Relaxed structures: I41/amd Sn(110) on R-3m PdCoO2(01-12)

4 cells of Sn(110) on 3 of PdCoO2(01-12), with [001] along [01-1-1]; the film is strained by +2.4% and −3.7% in the plane and +0.5% along its normal. The learned potential PET-MAD placed the film on the substrate, for up to three pairs of terminations. DFT then relaxed up to 6 Å on each side of the interface, with the rest of the substrate held and the rest of the film rigid, and the same atoms of each slab alone.

The interface (Co15O30Pd15Sn24), relaxed in r2SCAN+rVV10:
84
Lattice="0 6.133 0 -8.4511 0 0 0 0 35.84" pbc="T T F"
O -7.042 2.368 6.648
O -4.225 2.368 6.648
O -1.408 2.368 6.648
Pd -7.04 0.484 7.218
Pd -4.223 0.484 7.218
Pd -1.406 0.484 7.218
Co -8.45 3.41 7.19
Co -5.633 3.41 7.19
Co -2.816 3.41 7.19
O -7.041 4.635 7.634
O -4.224 4.635 7.634
O -1.407 4.635 7.634
O -5.633 3.045 8.993
O -2.816 3.045 8.993
O 0.001 3.045 8.993
Pd -8.45 1.116 9.525
Pd -5.633 1.116 9.525
Pd -2.816 1.116 9.525
Co -7.043 4.186 9.496
Co -4.226 4.186 9.496
Co -1.409 4.186 9.496
O -5.633 5.323 10.034
O -2.816 5.323 10.034
O 0.001 5.323 10.034
O -7.041 3.7 11.329
O -4.224 3.7 11.329
O -1.407 3.7 11.329
Pd -7.043 1.773 11.858
Pd -4.226 1.773 11.858
Pd -1.409 1.773 11.858
Co -5.634 4.839 11.858
Co -2.817 4.839 11.858
Co 0 4.839 11.858
O -7.043 5.985 12.38
O -4.225 5.982 12.386
O -1.41 5.983 12.385
O -2.821 4.34 13.677
O -5.645 4.355 13.678
O 0 4.353 13.679
Pd -5.634 2.414 14.184
Pd -2.825 2.4 14.183
Pd -0.007 2.416 14.204
Co -7.045 5.508 14.21
Co -4.236 5.487 14.217
Co -1.415 5.486 14.212
O -5.628 0.51 14.745
O -2.824 0.488 14.742
O -0.016 0.503 14.762
O -4.262 4.949 16.031
O -7.065 5.009 16.01
O -1.399 4.957 16.023
Pd -1.401 3.006 16.539
Pd -7.062 3.061 16.499
Pd -4.244 2.975 16.567
Co -2.841 6.043 16.596
Co -0.026 6.106 16.597
Co -5.642 6.086 16.651
O -4.207 1.049 17.24
O -7.07 1.118 17.155
O -1.438 1.065 17.209
Sn -2.772 3.934 18.654
Sn -6.229 4.689 18.723
Sn -2.611 0.81 19.055
Sn -6.941 1.859 19.148
Sn -0.171 5.682 20.481
Sn -0.686 2.801 21.049
Sn -4.797 1.073 21.127
Sn -4.597 4.107 21.107
Sn -6.923 0.141 23.023
Sn -2.585 1.744 23.095
Sn -6.869 3.23 23.073
Sn -2.51 4.894 23.085
Sn -0.463 1.081 25.123
Sn -4.689 2.614 25.123
Sn -0.463 4.147 25.123
Sn -4.689 5.68 25.123
Sn -2.574 0.29 27.265
Sn -6.799 1.823 27.265
Sn -2.574 3.357 27.265
Sn -6.799 4.89 27.265
Sn -4.674 1.097 29.235
Sn -0.449 2.63 29.235
Sn -4.674 4.163 29.235
Sn -0.449 5.696 29.235

The strained slab of I41/amd Sn(110) alone (Sn24), relaxed in r2SCAN+rVV10:
24
Lattice="0 6.133 0 -8.4511 0 0 0 0 24" pbc="T T F"
Sn -2.489 0.85 6.795
Sn -6.713 2.381 6.79
Sn -2.486 3.916 6.791
Sn -6.712 5.448 6.789
Sn -4.77 0.976 8.701
Sn -0.54 2.517 8.7
Sn -4.767 4.043 8.699
Sn -0.539 5.583 8.7
Sn -6.759 0.735 11.01
Sn -2.53 2.28 11.011
Sn -6.758 3.802 11.009
Sn -2.53 5.347 11.011
Sn -0.558 1.062 13.026
Sn -4.784 2.595 13.026
Sn -0.558 4.128 13.026
Sn -4.784 5.662 13.026
Sn -2.668 0.271 15.168
Sn -6.894 1.805 15.168
Sn -2.668 3.338 15.168
Sn -6.894 4.871 15.168
Sn -4.769 1.078 17.138
Sn -0.543 2.611 17.138
Sn -4.769 4.144 17.138
Sn -0.543 5.677 17.138
